Relaxed structures: amorphous SiO2/HfO2 with an oxide layer of 75% Y and 25% Ce

Each slab has the added oxide between SiO2 below and HfO2 above. Learned potentials melted, quenched and relaxed it. DFT then relaxed only its middle, for up to 12 steps.

A slab (Ce2Hf24O109Si24Y6), relaxed in r2SCAN:
165
Lattice="10.5 0 0 0 10.5 0 0 0 29" pbc="T T F"
O 4.816 9.271 5.126
O 5.303 1.534 5.252
O 2.946 6.941 5.349
O 7.318 10.379 5.337
O 1.127 8.597 5.44
O 5.71 4.229 5.553
Si 5.718 0.02 5.7
O 1.994 0.681 5.77
O 5.503 6.865 5.834
Si 4.252 7.87 5.842
O 0.053 6.23 5.916
Si 1.434 7.113 6.035
O 9.991 10.393 6.043
Si 5.011 2.874 6.134
O 3.381 3.003 6.1
O 7.854 5.862 6.052
O 0.699 2.908 6.21
Si 8.499 0.38 6.349
O 8.59 2.023 6.327
Si 6.28 5.552 6.341
Si 1.025 9.971 6.269
Si 2.096 2.129 6.526
Si 9.253 5.872 6.884
Si 9.8 2.844 7.057
O 5.594 0.103 7.323
O 3.852 8.416 7.309
O 9.397 4.352 7.423
O 5.571 2.79 7.679
O 1.685 7.072 7.655
O 1.512 9.627 7.799
O 8.112 10.235 7.793
O 6.005 5.307 7.942
O 2.183 1.842 8.13
O 9.069 6.907 8.148
Si 2.499 8.381 8.19
O 10.091 1.973 8.393
Si 6.66 10.375 8.505
Si 5.738 3.947 8.818
Si 1.003 2.018 9.22
O 6.354 8.969 9.244
O 4.193 4.017 9.398
Si 9.476 7.586 9.586
O 9.968 9.149 9.589
O 6.733 1.008 9.66
O 1.347 3.543 9.679
O 2.607 8.107 9.756
O 6.732 3.885 10.12
O 0.245 6.758 10.213
O 0.939 0.798 10.294
Si 2.827 3.953 10.286
O 2.65 5.572 10.64
Si 1.8 6.944 10.589
O 8.179 7.585 10.564
Si 6.782 8.43 10.716
Si 10.283 10.245 10.759
O 9.015 0.705 11.072
Si 7.405 0.781 11.133
O 5.669 7.478 11.325
O 2.962 2.932 11.486
O 6.949 9.795 11.653
Si 6.715 3.688 11.77
O 6.96 2.068 12.023
O 2.05 7.517 12.08
O 0.119 9.362 12.106
O 5.291 4.136 12.386
Ce 4.393 6.383 12.629
O 7.76 4.567 12.673
Si 1.388 8.727 12.962
O 2.369 9.918 13.258
Y 3.702 3.056 13.426
O 2.979 5.211 13.556
Si 7.639 5.345 14.148
O 6.256 6.257 14.232
O 8.85 6.433 14.296
O 3.932 7.65 14.292
O 0.918 7.896 14.306
O 4.335 1.345 14.6
O 1.32 1.931 15.137
Ce 9.345 8.266 15.188
Y 2.73 10.459 15.245
O 8.269 0.853 15.263
O 7.693 4.296 15.386
Y 2.378 6.223 15.461
O 3.355 3.748 15.6
Y 6.058 0.93 15.745
Hf 5.438 7.625 15.683
O 7.338 8.7 15.697
O 0.849 4.446 15.925
O 0.45 9.985 15.93
Hf 9.938 1.258 16.048
Si 1.889 3.212 15.959
O 4.562 9.518 16.05
O 4.28 6.254 16.447
O 6.072 2.712 17.186
O 9.578 2.789 17.37
Hf 7.705 4.05 17.41
O 9.588 8.133 17.445
O 2.022 2.808 17.54
Y 4.313 4.325 17.646
O 2.413 8.214 17.623
O 2.5 0.226 17.733
O 9.522 0.299 17.831
O 6.29 5.363 17.809
O 9.329 5.362 17.837
O 2.212 5.484 17.811
O 5.813 8.055 17.757
O 5.882 0.232 17.866
Y 7.674 9.375 18.021
Hf 0.546 4.295 18.143
Hf 0.746 9.401 18.087
Hf 4.175 9.396 18.182
O 4.176 2.689 19.206
O 7.701 2.818 19.187
Hf 2.429 1.605 19.294
Hf 5.955 1.68 19.273
Hf 2.452 6.837 19.314
Hf 9.351 6.768 19.349
Hf 9.374 1.659 19.372
Hf 5.99 6.693 19.352
O 0.649 7.964 19.493
O 7.725 7.953 19.532
O 0.612 2.774 19.559
O 4.13 7.995 19.604
O 0.745 0.201 19.724
O 4.215 5.492 19.685
O 4.141 0.233 19.778
O 7.705 0.331 19.791
O 0.626 5.478 19.807
O 7.711 5.513 19.889
O 2.435 1.401 21.433
O 5.931 1.397 21.435
O 9.435 1.397 21.439
O 5.933 6.647 21.444
O 9.432 6.647 21.444
O 2.437 6.651 21.441
O 2.43 4.124 21.636
O 5.931 4.123 21.635
O 9.436 4.12 21.634
O 2.431 9.375 21.639
O 5.934 9.37 21.634
O 9.432 9.371 21.63
Hf 0.683 5.235 21.928
Hf 4.181 5.237 21.928
Hf 7.685 5.237 21.926
Hf 0.681 10.487 21.92
Hf 4.184 10.485 21.921
Hf 7.682 10.486 21.92
Hf 2.432 2.648 23.02
Hf 5.931 2.65 23.018
Hf 9.433 2.651 23.021
Hf 2.432 7.901 23.025
Hf 5.934 7.899 23.025
Hf 9.433 7.903 23.023
O 0.69 1.355 23.393
O 4.184 1.355 23.393
O 7.676 1.358 23.391
O 4.178 3.795 23.449
O 7.684 3.797 23.446
O 0.689 6.607 23.397
O 4.183 6.604 23.403
O 7.684 6.607 23.399
O 0.678 9.048 23.448
O 4.184 9.045 23.447
O 7.683 9.048 23.447
O 0.681 3.795 23.453

A slab (Ce2Hf24O109Si24Y6), relaxed in r2SCAN:
165
Lattice="10.5 0 0 0 10.5 0 0 0 29" pbc="T T F"
O 3.835 1.949 5.087
O 5.42 7.312 5.085
O 7.179 9.641 5.247
O 4.566 9.791 5.169
O 4.214 4.76 5.334
O 2.009 0.063 5.52
O 2.869 7.014 5.625
O 0.617 8.298 5.577
O 9.753 10.49 5.579
Si 3.579 0.453 5.73
O 0.619 5.64 5.713
Si 5.799 8.831 5.652
Si 4.319 6.324 5.829
O 7.817 1.751 5.936
Si 3.627 3.347 5.933
Si 8.202 0.136 6.059
O 2.006 3.444 6.11
Si 0.658 9.84 6.075
O 9.778 3.491 6.221
Si 1.352 7.005 6.173
Si 0.667 4.243 6.543
Si 8.435 2.931 6.921
O 5.976 8.555 7.245
O 3.978 0.544 7.308
O 4.425 3.103 7.328
O 7.401 4.099 7.444
O 4.625 6.351 7.432
O 0.725 9.852 7.684
O 8.092 10.269 7.653
O 1.272 7.04 7.807
O 0.771 4.534 8.142
Si 4.677 1.736 8.167
O 8.822 2.155 8.288
Si 5.634 7.336 8.258
O 6.238 1.427 8.491
Si 7.788 0.97 8.702
O 6.863 6.361 8.707
Si 7.196 4.813 8.912
Si 1.339 5.89 8.934
Si 1.052 9.814 9.288
O 3.728 1.952 9.457
O 4.904 7.931 9.541
O 2.504 9.118 9.615
O 0.999 0.844 9.73
O 8.601 4.895 9.697
O 6.13 4 9.822
O 2.674 5.617 9.785
O 0.242 6.235 10.009
O 10.383 8.96 10.065
O 8.145 0.761 10.241
Y 0.134 2.669 10.217
Si 3.916 8.877 10.418
O 4.695 10.328 10.53
Si 9.486 5.694 10.837
Si 3.939 1.235 10.883
O 1.907 3.412 11.011
Si 5.555 3.72 11.333
Si 2.669 4.8 11.258
O 5.114 2.158 11.569
O 4.271 4.648 11.578
O 9.108 7.077 11.603
Si 9.97 8.508 11.59
O 9.832 4.421 11.729
Si 8.617 0.643 11.81
O 3.794 8.348 11.909
O 9.987 1.494 12.03
O 2.963 0.929 12.113
O 8.846 9.589 12.127
O 6.766 3.879 12.392
O 1.949 5.554 12.494
O 0.75 8.637 12.561
O 7.453 1.281 12.726
Y 1.134 0.321 13.36
Y 2.74 7.344 13.45
Si 7.216 2.733 13.494
Y 4.748 0.472 13.679
Y 10.454 3.976 13.729
O 8.481 3.239 14.312
O 5.887 2.345 14.376
O 1.082 2.326 14.481
O 2.935 10.068 14.483
O 4.191 6.287 14.737
O 6.182 9.852 14.792
O 10.248 10.379 15.084
O 1.721 7.831 15.357
O 0.719 4.81 15.66
O 3.572 3.193 16.012
O 9.241 7.073 16.187
Hf 1.597 2.987 16.314
Hf 2.507 9.462 16.418
Ce 5.517 2.866 16.552
Hf 4.554 6.477 16.56
Hf 0.696 6.651 16.556
Hf 6.024 9.7 16.63
O 4.531 0.602 16.745
O 6.5 7.447 16.654
O 4.296 8.519 16.658
Ce 9.619 0.485 16.818
O 1.88 0.912 16.819
O 7.286 1.181 17.198
Si 8.031 7.372 17.166
O 2.639 6.137 17.302
O 5.747 4.952 17.444
O 0.759 8.809 17.523
O 10.351 2.47 17.557
O 8.023 9.003 17.678
O 2.252 2.97 18.317
Hf 3.303 1.227 18.411
O 8.114 6.289 18.416
O 0.457 6.013 18.52
O 2.915 9.757 18.549
O 5.068 2.27 18.669
O 9.833 0.137 19.118
O 4.36 6.474 19.143
Y 7.211 2.393 19.311
Hf 2.459 5.993 19.318
Hf 6.203 6.017 19.428
Hf 1.066 9.414 19.448
Hf 0.601 2.721 19.526
Hf 8.298 9.355 19.739
O 9.479 3.909 19.772
Hf 9.598 5.921 19.914
O 9.769 8.019 19.938
O 1.735 0.939 20.012
O 7.003 7.779 20.14
O 7.252 0.52 20.171
O 1.705 4.34 20.215
O 6.904 4.365 20.161
O 1.915 7.695 20.151
O 0.418 2.49 21.778
O 5.664 2.506 21.777
O 0.422 5.993 21.779
O 5.667 5.996 21.777
O 0.415 9.499 21.773
O 5.666 9.494 21.77
O 2.943 2.5 21.976
O 8.192 2.5 21.972
O 2.945 5.997 21.973
O 8.197 5.994 21.966
O 2.942 9.499 21.965
O 8.189 9.495 21.976
Hf 1.827 0.748 22.259
Hf 7.08 0.748 22.258
Hf 1.83 4.248 22.264
Hf 7.076 4.249 22.262
Hf 1.83 7.749 22.256
Hf 7.079 7.743 22.258
Hf 4.413 2.5 23.363
Hf 9.664 2.495 23.36
Hf 4.415 5.999 23.362
Hf 9.663 5.994 23.36
Hf 4.413 9.498 23.353
Hf 9.666 9.495 23.358
O 0.457 0.743 23.732
O 5.706 0.75 23.725
O 0.456 4.244 23.734
O 5.707 4.251 23.737
O 5.707 7.749 23.729
O 0.457 7.75 23.726
O 3.266 0.747 23.784
O 8.517 0.749 23.786
O 8.515 4.248 23.788
O 3.266 4.252 23.794
O 8.517 7.741 23.786
O 3.266 7.752 23.783

A slab (Ce2Hf24O109Si24Y6), relaxed in r2SCAN:
165
Lattice="10.5 0 0 0 10.5 0 0 0 29" pbc="T T F"
O 3.696 0.195 5.122
O 1.957 2.213 5.16
O 0.95 10.071 5.209
O 6.264 9.827 5.323
O 7.103 7.134 5.496
O 8.821 9.131 5.505
Si 2.177 0.62 5.583
O 6.562 4.452 5.59
O 9.173 5.46 5.586
O 1.336 4.87 5.676
O 0.394 7.495 5.837
O 3.919 3.954 5.935
Si 5.102 0.3 5.979
Si 2.313 3.588 6.027
Si 7.601 5.665 6.033
Si 7.304 8.705 5.951
Si 10.387 9.056 5.993
O 5.554 1.892 6.099
Si 0.138 5.901 6.187
Si 5.445 3.518 6.393
O 2.238 0.575 7.191
O 10.259 9.547 7.536
O 4.855 10.169 7.463
O 2.057 3.175 7.574
O 6.982 8.707 7.564
O 7.612 5.646 7.655
O 0.058 5.784 7.802
O 5.776 3.847 7.983
Si 1.889 1.726 8.258
Si 5.565 8.991 8.329
O 4.657 7.613 8.368
O 2.836 5.497 8.624
O 0.335 1.472 8.655
Si 6.919 4.729 8.787
Si 1.28 6.088 8.857
Si 10.296 10.442 8.865
O 1.92 7.614 8.963
Si 3.445 6.95 9.243
O 8.808 0.147 9.53
O 2.921 1.552 9.465
O 8.241 4.016 9.482
O 5.741 9.394 9.885
O 6.083 5.272 10.029
O 0.796 9.872 9.999
O 0.714 5.611 10.282
O 3.769 6.699 10.794
Si 8.539 0.666 11.047
Si 2.929 2.061 10.988
O 2.357 3.61 10.979
Si 8.711 3.648 10.975
O 7.974 2.19 11.233
O 10.295 3.418 11.164
Y 4.545 4.738 11.337
Si 1.008 4.486 11.406
O 4.409 2.336 11.506
Si 6.017 9.349 11.47
Si 0.854 10.402 11.524
O 7.285 10.383 11.69
O 2.018 1.002 11.825
O 9.909 0.541 11.87
O 6.52 7.925 12.065
O 8.336 4.654 12.198
O 1.07 9.12 12.442
O 4.929 10.05 12.434
O 1.333 5.092 12.821
Y 5.983 1.611 12.908
O 5.983 3.919 12.871
Si 7.293 4.638 13.443
Si 6.248 7.546 13.636
O 4.668 7.564 13.898
O 7.916 1.282 14.019
O 7.103 6.166 13.98
Si 0.633 8.774 13.957
O 10.308 7.403 14.075
Y 2.404 6.312 14.216
Y 3.947 9.632 14.433
O 3.927 4.896 14.575
O 2.067 8.507 14.69
O 7.048 8.552 14.668
O 10.46 10.018 14.74
O 10.168 2.845 14.841
O 7.818 3.862 14.778
O 5.21 1.023 14.851
Si 8.649 2.401 14.902
Y 8.918 7.294 15.662
O 2.588 0.494 15.786
Ce 7.098 10.314 16.085
O 1.689 5.533 16.195
O 8.22 1.834 16.412
O 5.286 3.165 16.511
Hf 4.106 4.857 16.488
O 4.752 9.753 16.517
Hf 0.919 10.156 16.486
Y 0.562 3.609 16.629
Hf 4.209 1.44 16.692
O 3.799 6.951 16.744
O 8.871 9.171 16.776
O 2.787 3.185 17.017
O 0.608 8.156 17.04
O 0.212 1.352 17.226
O 9.345 6.205 17.486
O 5.898 5.381 17.582
O 6.072 1.156 17.831
Ce 7.174 3.294 17.773
Hf 1.89 6.69 17.896
Hf 4.772 8.27 17.965
O 6.664 9.017 18.018
O 9.433 3.427 18.254
O 2.794 8.583 18.409
O 3.223 1.287 18.537
O 3.462 5.238 18.593
O 1.031 4.783 18.739
Hf 9.695 8.492 18.702
O 0.692 10.083 18.971
Hf 9.869 1.385 19.078
Hf 2.685 3.403 19.076
O 8.657 10.155 19.213
Hf 9.492 5.397 19.29
Hf 6.653 0.06 19.404
O 7.518 4.703 19.451
Hf 5.472 5.288 19.525
O 0.676 7.254 19.568
O 4.721 9.844 19.587
Hf 2.719 10.209 19.555
O 7.882 1.924 19.692
O 4.824 7.179 19.729
O 8.415 7.303 19.73
O 1.074 2.257 19.811
O 4.631 3.336 19.763
O 2.798 0.825 21.368
O 6.303 0.825 21.368
O 9.801 0.825 21.369
O 2.806 6.076 21.368
O 6.307 6.075 21.365
O 9.803 6.074 21.367
O 2.807 3.353 21.568
O 6.308 3.354 21.565
O 9.806 3.353 21.566
O 2.806 8.604 21.562
O 6.304 8.603 21.56
O 9.806 8.603 21.562
Hf 1.056 7.492 21.849
Hf 4.555 7.491 21.848
Hf 8.055 7.491 21.847
Hf 1.055 2.241 21.854
Hf 4.558 2.243 21.852
Hf 8.056 2.24 21.854
Hf 2.807 4.827 22.954
Hf 6.308 4.83 22.952
Hf 9.806 4.827 22.954
Hf 2.804 10.078 22.953
Hf 6.304 10.075 22.951
Hf 9.804 10.077 22.953
O 1.053 0.873 23.326
O 4.552 0.874 23.324
O 8.054 0.874 23.329
O 1.056 6.122 23.323
O 4.558 6.123 23.322
O 8.055 6.126 23.325
O 1.055 3.681 23.382
O 4.559 3.683 23.379
O 8.056 3.684 23.379
O 1.054 8.932 23.375
O 4.555 8.931 23.375
O 8.053 8.932 23.372

A slab (Ce2Hf24O109Si24Y6), relaxed in r2SCAN:
165
Lattice="10.5 0 0 0 10.5 0 0 0 29" pbc="T T F"
O 8.274 3.358 5.041
O 6.327 1.685 5.122
O 5.627 4.313 5.356
O 10.084 5.055 5.45
O 4.597 10.316 5.482
O 1.891 0.118 5.581
Si 6.782 3.162 5.613
O 0.167 2.249 5.756
Si 9.652 3.538 5.897
O 1.067 7.062 5.903
O 9.02 7.674 5.923
O 9.786 10.264 5.882
O 7.184 9.766 5.985
Si 5.993 0.391 6.05
O 3.271 8.268 6.122
O 3.303 5.57 6.198
Si 3.222 9.884 6.203
Si 0.534 0.724 6.285
Si 10.114 6.482 6.261
Si 8.67 9.215 6.413
Si 4.653 4.762 6.622
Si 2.508 6.942 6.615
O 6.888 3.154 7.241
O 4.352 3.371 7.459
O 9.363 3.619 7.48
O 5.704 0.952 7.574
O 5.41 5.811 7.588
O 3.261 10.345 7.755
O 0.81 0.624 7.914
O 9.987 6.098 7.853
Si 5.638 2.513 8.047
O 8.748 9.251 8.035
O 2.224 7.022 8.207
Si 9.175 4.836 8.519
O 6.569 7.898 8.532
Si 2.168 0.381 8.804
O 7.698 5.417 8.783
Si 6.348 6.304 8.788
O 2.167 4.577 9.283
Si 7.761 8.793 9.252
O 2.433 1.888 9.385
O 5.816 2.751 9.597
Si 1.995 6.184 9.558
O 9.654 4.274 9.947
O 2.175 9.844 10.027
Si 2.402 3.252 10.236
O 5.726 6.018 10.234
O 8.658 7.847 10.249
O 7.101 9.971 10.172
O 0.636 6.697 10.313
O 3.131 6.459 10.663
O 9.709 1.699 10.919
O 4.569 9.934 10.874
Si 10.094 7.76 11.033
Si 5.346 2.795 11.14
O 3.748 3.17 11.14
Si 9.993 3.245 11.146
O 1.17 3.458 11.309
O 0.059 9.269 11.293
Si 3.052 9.883 11.397
Si 6.058 10.295 11.415
O 5.889 1.398 11.75
Si 6.059 5.634 11.781
O 5.979 4.016 11.958
Si 3.392 6.897 12.175
O 2.474 0.561 12.337
O 2.963 8.489 12.279
O 7.426 6.112 12.368
O 9.901 7.08 12.495
Ce 10.336 0.47 12.602
O 9.51 3.803 12.582
O 4.874 6.46 12.585
O 6.455 9.409 12.699
Y 0.515 5.316 12.954
O 2.391 6.35 13.318
Y 7.878 7.899 13.365
O 8.476 1.452 13.807
O 0.901 2.167 13.909
O 9.345 9.504 13.859
Hf 2.572 1.085 14.417
O 3.707 9.893 14.495
O 5.776 0.838 14.636
Y 2.279 8.258 14.664
O 1.169 10.226 14.748
Si 7.308 1.176 14.914
Y 9.584 3.043 14.925
O 0.083 5.032 15.047
O 6.861 7.942 15.28
Hf 5.487 9.416 15.325
O 0.234 7.973 15.596
O 4.153 7.725 15.683
O 7.462 2.543 15.815
Hf 9.842 9.899 15.77
O 7.739 10.389 15.852
O 3.417 1.793 16.068
O 10.247 1.347 16.362
Hf 0.174 6.31 16.584
O 2.217 6.25 16.982
O 8.79 6.274 17.131
O 9.127 3.645 17.52
Y 7.416 7.827 17.457
O 2.2 9 17.499
O 5.364 9.064 17.466
Hf 3.598 7.613 17.56
O 9.238 9.107 17.581
O 5.473 3.737 17.668
Hf 7.283 2.593 17.839
O 1.936 3.132 17.845
Hf 3.913 2.325 17.872
Hf 0.057 2.325 18.144
O 5.816 1.223 18.206
O 8.609 1.338 18.717
O 0.34 6.074 18.706
O 4.007 6.145 18.927
O 6.907 6.285 19.007
O 0.523 0.671 19.136
O 3.512 0.72 19.053
Ce 2.04 4.95 19.13
Y 8.907 5.189 19.176
Hf 5.352 10.083 19.246
Hf 5.534 4.91 19.336
Hf 1.99 9.827 19.289
Hf 9.204 10.034 19.326
O 7.252 9.196 19.594
O 3.842 3.557 19.749
O 7.219 3.622 19.695
O 3.796 8.738 19.716
O 0.182 3.585 19.797
O 0.288 8.771 19.862
O 2.016 4.759 21.432
O 5.517 4.763 21.433
O 9.008 4.763 21.434
O 2.015 10.008 21.427
O 5.516 10.011 21.428
O 9.007 10.012 21.428
O 2.019 2.232 21.622
O 5.52 2.235 21.628
O 9.018 2.236 21.626
O 2.018 7.482 21.624
O 5.518 7.484 21.628
O 9.017 7.485 21.626
Hf 0.269 3.348 21.914
Hf 3.769 3.348 21.914
Hf 7.268 3.353 21.917
Hf 0.269 8.596 21.91
Hf 3.77 8.597 21.911
Hf 7.268 8.602 21.914
Hf 2.019 0.76 23.01
Hf 5.519 0.762 23.014
Hf 9.017 0.763 23.012
Hf 2.018 6.011 23.014
Hf 5.519 6.012 23.018
Hf 9.017 6.013 23.017
O 0.27 1.908 23.439
O 3.768 1.907 23.44
O 7.269 1.909 23.44
O 0.267 4.717 23.385
O 3.768 4.717 23.387
O 7.266 4.719 23.395
O 0.269 7.159 23.44
O 3.768 7.159 23.441
O 7.269 7.161 23.442
O 0.266 9.967 23.38
O 3.768 9.966 23.382
O 7.266 9.968 23.39

A slab (Ce2Hf24O109Si24Y6), relaxed in r2SCAN:
165
Lattice="10.5 0 0 0 10.5 0 0 0 30" pbc="T T F"
O 10.432 10.447 5.38
O 2.629 0.649 5.48
O 0.204 5.222 5.478
O 7.85 9.579 5.503
O 2.8 4.302 5.597
O 0.784 2.546 5.658
O 5.471 4.987 5.709
O 8.093 5.905 5.668
O 9.876 7.841 5.831
O 6.049 7.687 5.862
O 5.212 10.276 5.877
Si 1.084 0.961 5.961
Si 1.238 4.073 6.059
Si 9.383 9.387 6.073
O 4.524 2.376 6.193
Si 6.55 6.152 6.176
Si 9.622 6.257 6.178
Si 4.026 0.804 6.349
Si 4.257 4.004 6.292
Si 6.425 9.243 6.261
O 1.032 0.646 7.549
O 1.184 4.244 7.671
O 9.28 9.691 7.678
O 4.113 4.438 7.85
O 6.723 6.075 7.77
O 9.85 6.064 7.797
O 3.598 0.367 7.882
O 6.734 9.429 7.863
Si 8.024 10.09 8.626
Si 2.177 0.593 8.671
O 7.815 1.216 8.717
Si 0.467 5.274 8.691
O 5.628 2.714 8.996
O 2.172 2.118 9.298
Si 4.732 4.021 9.28
O 1.569 6.293 9.35
Si 6.647 6.265 9.349
Si 6.921 2.098 9.738
O 6.091 7.659 9.842
O 7.91 3.325 9.928
O 10.26 4.503 9.94
O 5.645 5.143 9.949
O 1.936 10.204 9.949
O 8.095 5.968 9.992
O 8.267 9.345 10.018
O 3.621 3.803 10.466
Si 8.706 4.563 10.479
Si 2.333 2.91 10.646
Si 2.156 6.92 10.799
O 3.716 7.371 10.754
O 6.433 1.378 11.101
Si 5.187 7.922 11.174
O 1.314 8.225 11.24
O 5.186 9.558 11.273
Si 1.3 9.836 11.439
Si 8.872 9.373 11.512
O 10.201 10.283 11.465
O 1.376 2.862 11.847
O 1.93 5.775 11.87
Si 6.119 0.113 12.089
O 8.724 4.48 12.061
O 9.25 7.951 12.204
O 7.611 9.934 12.395
O 5.909 7.288 12.49
O 1.97 0.034 12.7
Y 0.299 4.837 12.713
O 5.622 3.877 13.536
Y 7.186 5.247 13.537
O 5.56 0.196 13.579
Si 9.763 7.771 13.785
O 0.849 8.044 13.985
O 9.366 6.228 14.101
Y 1.65 1.656 14.328
O 1.185 3.891 14.286
Y 6.559 8.589 14.291
O 3.803 2.152 14.449
O 8.83 8.786 14.617
Si 4.749 3.435 14.787
O 9.86 1.615 15.086
O 8.32 4.005 15.2
O 6.726 6.504 15.248
O 4.385 8.57 15.314
O 3.975 4.746 15.431
Hf 2.197 8.518 15.375
O 2.434 10.466 15.762
Ce 4.831 0.485 15.865
Hf 1.949 4.695 15.895
O 6.734 10.093 15.922
O 5.638 2.829 16.037
Si 9.137 2.794 15.97
O 0.344 6.045 16.241
O 2.649 6.758 16.307
Y 8.972 10.256 16.252
O 2.07 2.763 16.386
Hf 8.861 5.721 16.521
Y 4.924 6.712 16.552
O 0.614 8.722 16.752
O 10.142 3.698 16.89
O 8.132 1.919 16.997
O 8.141 7.445 17.233
O 0.041 1.094 17.755
Hf 6.487 2.926 17.917
O 7.633 4.679 17.898
O 1.997 4.793 18.038
Hf 1.188 6.781 17.991
O 5.431 1.126 18.085
Hf 1.387 10.118 18.098
Hf 1.183 2.787 18.185
O 2.644 8.512 18.174
O 2.641 1.131 18.319
O 5.643 8.334 18.294
O 8.925 9.675 18.349
O 9.909 5.978 18.633
O 4.435 6.181 18.628
Hf 7.526 8.244 18.925
O 4.875 3.432 19.094
Ce 8.973 1.001 19.548
Hf 4.056 8.12 19.532
Hf 4.125 1.451 19.594
O 10.164 3.135 19.572
O 7.605 2.757 19.682
Hf 8.731 4.691 19.717
Hf 3.493 4.839 19.72
O 2.453 3.011 19.945
O 2.166 6.58 19.861
O 0.79 10.062 19.942
O 4.18 10.04 20.129
O 7.208 10.079 20.065
O 7.558 6.554 20.154
O 5.094 8.018 21.33
O 10.197 4.974 21.408
O 4.848 5.129 21.38
O 10.265 1.301 21.558
O 5.097 1.365 21.64
O 2.363 4.869 21.642
O 10.326 8.188 21.6
O 2.285 8.331 21.583
O 2.302 1.212 21.728
Hf 1.462 3.076 21.87
O 7.557 4.569 21.932
Hf 1.256 6.531 21.888
Hf 6.289 10.025 21.876
Hf 1.174 10.027 21.953
Hf 6.498 6.396 22.059
O 7.533 8.421 22.103
O 7.608 0.937 22.528
Hf 6.41 2.874 23.018
Hf 3.772 8.303 22.997
Hf 9.136 4.755 23.116
Hf 3.824 1.117 23.25
Hf 9.369 1.417 23.249
Hf 3.892 5.004 23.151
Hf 9.194 8.096 23.154
O 3.049 3.081 23.32
O 0.133 3.08 23.395
O 5.121 6.833 23.433
O 5.068 9.84 23.446
O 10.442 6.507 23.458
O 2.629 6.621 23.486
O 8.002 6.447 23.577
O 2.518 9.964 23.559
O 10.041 9.992 23.602
O 5.581 4.36 23.937
O 8.22 3.027 23.958
O 5.35 1.808 24.258

A slab (Ce2Hf24O109Si24Y6), relaxed in r2SCAN:
165
Lattice="10.5 0 0 0 10.5 0 0 0 29" pbc="T T F"
O 8.019 7.15 5.039
O 6.321 9.27 5.144
O 5.318 6.712 5.291
O 4.869 4.063 5.432
O 8.17 0.663 5.494
Si 6.573 7.713 5.617
O 5.598 1.404 5.666
O 0.346 6.641 5.686
O 3.066 2.214 5.844
Si 6.651 0.181 5.931
O 2.818 5.676 5.937
Si 4.449 5.534 6.031
O 0.367 1.914 6.082
Si 9.285 6.987 6.077
Si 4.62 2.615 6.164
O 8.524 3.012 6.263
Si 9.27 1.555 6.359
O 1.88 10.378 6.409
Si 1.857 1.486 6.641
Si 1.638 6.504 6.688
O 9.398 8.479 6.73
O 8.886 5.684 6.96
O 2.342 7.92 7.008
O 6.735 7.722 7.237
Si 8.494 4.187 7.376
O 6.513 10.289 7.529
O 4.791 5.529 7.627
Si 1.972 9.331 7.643
O 9.37 0.597 7.682
O 4.869 2.918 7.765
Si 9.541 9.507 7.986
O 7.057 4.287 8.076
O 2.27 1.735 8.229
O 1.124 5.967 8.154
Si 6.81 8.898 8.347
O 9.59 3.572 8.404
Si 5.484 4.293 8.421
O 0.569 9.319 8.479
O 3.149 9.835 8.635
O 8.334 9.045 8.968
Si 2.744 0.735 9.417
O 5.832 8.706 9.572
Si 1.392 5.72 9.724
Si 9.615 3.987 10.018
O 5.475 4.38 10.026
O 4.071 1.177 10.165
O 2.261 4.449 10.313
O 10.399 5.4 10.268
O 2.207 7.024 10.25
O 1.57 0.627 10.574
O 8.122 4.285 10.565
O 10.396 2.824 10.827
O 6.605 6.567 10.818
Si 6.698 4.962 10.959
Si 5.968 8.051 11.055
Si 0.364 1.405 11.476
O 4.386 8.14 11.521
O 9.626 0.419 11.571
Si 4.549 1.599 11.649
O 6.122 1.595 11.629
Si 3.113 7.16 11.607
Si 2.928 4.356 11.808
O 3.875 3.073 11.932
O 3.764 5.733 11.994
O 6.874 8.876 12.058
Y 7.63 0.318 12.336
O 6.491 4.632 12.506
O 2.071 7.687 12.708
O 3.819 0.773 12.858
O 1.13 1.497 12.929
Y 2.064 9.913 12.988
O 2.038 4.248 13.169
O 7.638 2.584 13.754
Si 6.58 3.843 13.886
Ce 2.856 2.545 14.33
O 6.316 0.419 14.441
O 5.07 3.48 14.374
O 0.557 9.071 14.499
O 8.791 0.403 14.669
O 3.254 9.076 14.662
Si 7.529 1.385 14.916
O 7.111 4.857 15.074
Ce 1.845 7.514 15.095
Y 9.044 8.898 15.48
Y 4.976 9.83 15.704
O 3.543 1.109 15.849
O 10.284 6.877 16.025
O 6.976 8.228 16.009
Y 9.116 4.755 16.084
Y 4.886 4.919 16.072
O 7.287 2.207 16.233
O 0.087 3.201 16.233
O 3.59 6.755 16.157
O 3.123 3.596 16.301
O 1.756 8.617 17.633
Hf 3.627 2.107 17.665
O 8.96 8.73 17.701
O 5.35 0.833 17.783
O 5.385 3.458 17.758
O 8.61 6.154 17.849
O 5.047 8.703 17.759
O 8.788 0.934 17.941
O 1.704 1.23 17.928
Hf 10.38 2.232 17.92
O 8.611 3.561 17.924
O 5.396 6.132 17.92
Hf 6.974 7.611 17.9
O 1.71 6.106 17.992
Hf 7.015 2.195 18.226
Hf 0.043 7.4 18.162
Hf 3.444 7.42 18.175
O 3.359 3.68 19.186
O 0.193 3.671 19.296
Hf 1.748 10.174 19.347
Hf 5.27 4.769 19.439
O 7.018 8.958 19.393
Hf 5.186 10.065 19.402
Hf 8.835 10.056 19.406
Hf 1.783 4.829 19.498
Hf 8.627 4.893 19.473
O 0.09 8.911 19.585
O 3.404 8.929 19.622
O 3.567 0.954 19.748
O 6.948 3.64 19.76
O 6.981 0.917 19.873
O 10.495 0.92 19.876
O 3.563 6.184 19.868
O 7.003 6.185 19.887
O 10.388 6.194 19.863
O 1.748 5.046 21.533
O 5.243 5.048 21.535
O 8.753 5.05 21.535
O 1.743 10.298 21.528
O 5.253 10.299 21.529
O 8.748 10.3 21.528
O 1.752 2.326 21.716
O 5.246 2.327 21.721
O 8.749 2.326 21.721
O 1.749 7.572 21.726
O 5.248 7.574 21.723
O 8.746 7.575 21.724
Hf 0 1.207 22.008
Hf 3.498 1.208 22.007
Hf 6.998 1.209 22.009
Hf 3.498 6.455 22.018
Hf 6.997 6.458 22.015
Hf 10.497 6.456 22.018
Hf 1.75 3.79 23.114
Hf 5.247 3.791 23.116
Hf 8.751 3.791 23.114
Hf 1.748 9.042 23.113
Hf 5.249 9.043 23.112
Hf 8.748 9.046 23.113
O 0.002 2.641 23.535
O 3.498 2.638 23.541
O 6.998 2.644 23.537
O 0.002 5.084 23.492
O 3.494 5.082 23.492
O 6.998 5.085 23.486
O 3.5 7.892 23.544
O 6.997 7.895 23.541
O 10.496 7.894 23.541
O 3.496 10.332 23.475
O 7 10.338 23.484
O 10.497 10.336 23.483
